Relaxed surfaces of ScPS4 (P-1)

Miller indices refer to the conventional cell with roughly a = 6.2 Å, b = 6.5 Å, c = 6.9 Å, alpha = 86.4°, beta = 88.4°, gamma = 81.2°. A slab's termination, or an adsorbate's site, needn't be the most stable one. Unless it was free, the lattice is the bulk crystal's, which may come from another functional.

A (001) slab (4 P, 16 S and 4 Sc atoms), relaxed in r2SCAN+rVV10:
24
Lattice="6.1993 0 0 0.9439 6.3827 0 0 0 26.457" pbc="T T F"
S 4.385 5.051 7.433
S 0.658 0.526 8.163
S 1.369 3.792 8.455
P 2.777 5.277 8.609
S 4.057 1.827 9.229
Sc 5.841 5.574 9.458
Sc 1.631 1.766 10.311
S 3.417 5.525 10.548
P 4.697 2.073 11.166
S 6.114 3.544 11.339
S 5.862 0.424 11.586
S 3.086 2.323 12.334
S 4.544 5.499 14.123
S 0.824 1.016 14.871
S 1.516 4.279 15.118
P 2.934 5.749 15.291
S 4.214 2.298 15.909
Sc 5.999 6.057 16.146
Sc 1.79 2.249 16.999
S 3.574 5.996 17.228
P 4.854 2.545 17.848
S 6.261 4.031 18.002
S 6.029 0.914 18.294
S 3.246 2.772 19.024

A (01-1) slab (6 P, 24 S and 6 Sc atoms), relaxed in r2SCAN+rVV10:
36
Lattice="6.1993 0 0 -1.1064 9.5625 0 0 0 26.6178" pbc="T T F"
S 2.302 5.457 7.515
S -0.074 7.88 7.533
S 5.519 4.003 7.66
S 2.8 2.03 8.356
P 1.425 7.008 8.561
Sc 4.525 6.254 8.679
P 4.398 3.004 9.071
S 2.944 8.198 9.143
Sc 1.338 3.785 9.477
S 5.815 1.801 9.933
S 0.472 6.146 10.198
S 3.746 4.416 10.443
S 3.089 0.936 11.899
S -0.816 8.859 12.028
S 1.005 3.611 12.268
Sc 5.494 1.638 12.741
S 2.632 6.963 12.744
P 2.428 2.426 13.154
P 4.228 7.939 13.464
S 4.024 3.402 13.874
Sc 1.161 8.727 13.877
S -0.548 6.754 14.35
S 1.272 1.506 14.59
S 3.567 9.429 14.719
S 2.91 5.949 16.175
S -0.016 4.219 16.419
S 0.841 8.564 16.685
Sc 5.318 6.58 17.141
S 3.712 2.167 17.475
P 2.257 7.361 17.546
Sc 2.131 4.111 17.939
P 5.23 3.357 18.056
S 3.855 8.335 18.261
S 1.136 6.362 18.958
S 0.53 2.485 19.085
S 4.354 4.908 19.103

A (011) slab (6 P, 24 S and 6 Sc atoms), relaxed in r2SCAN+rVV10:
36
Lattice="6.1993 0 0 0.7814 8.8987 0 0 0 30.9559" pbc="T T F"
S 4.97 8.675 7.506
S 1.96 7.046 7.871
P 3.455 8.111 8.708
Sc 6.558 8.236 9.448
S 1.733 0.871 9.542
S 4.336 7.069 10.26
S 5.012 1.08 11.326
S 1.352 7.195 11.669
Sc 2.599 0.112 11.92
S 2.293 2.871 12.218
S 5.327 4.446 12.502
P 6.443 8.586 12.712
P 3.713 3.716 13.44
S 4.838 7.893 13.693
S 0.892 0.485 13.941
Sc 0.583 3.265 14.233
S 2.543 5.122 14.394
S 4.356 2.42 14.903
S 5.943 5.185 16.053
S 1.558 2.484 16.562
Sc 3.518 4.34 16.723
S 3.208 7.12 17.015
S 6.243 8.611 17.263
P 0.387 3.889 17.516
P 4.639 7.918 18.244
S 4.973 3.159 18.454
S 1.808 4.734 18.737
Sc 1.502 7.493 19.036
S 2.748 0.41 19.287
S 5.287 6.525 19.63
S 5.964 0.536 20.695
S 2.368 6.734 21.413
Sc 4.523 8.268 21.507
P 1.427 8.393 22.248
S 2.141 0.559 23.085
S 6.111 7.829 23.45

A (010) slab (4 P, 16 S and 4 Sc atoms), relaxed in r2SCAN+rVV10:
24
Lattice="6.1993 0 0 -0.1625 6.6765 0 0 0 27.1664" pbc="T T F"
S 1.02 0.824 7.489
S 4.038 2.158 8.435
P 2.526 0.887 8.828
S 3.25 5.715 9.086
Sc 5.624 0.427 9.428
S 0.277 4.747 10.112
S 1.589 1.345 10.633
Sc 2.302 5.757 11.642
P 5.373 4.888 11.847
S 3.779 3.677 11.938
S 4.869 0.172 11.979
S 0.6 4.513 13.269
S 2.069 0.787 13.897
S 5.089 1.623 15.228
S 3.999 5.128 15.187
P 3.495 0.412 15.32
Sc 0.205 6.22 15.524
S 1.081 3.955 16.534
S 2.393 0.553 17.054
Sc 3.245 4.873 17.738
S 5.456 6.261 18.081
P 0.144 4.413 18.339
S 4.831 3.142 18.731
S 1.649 4.476 19.677
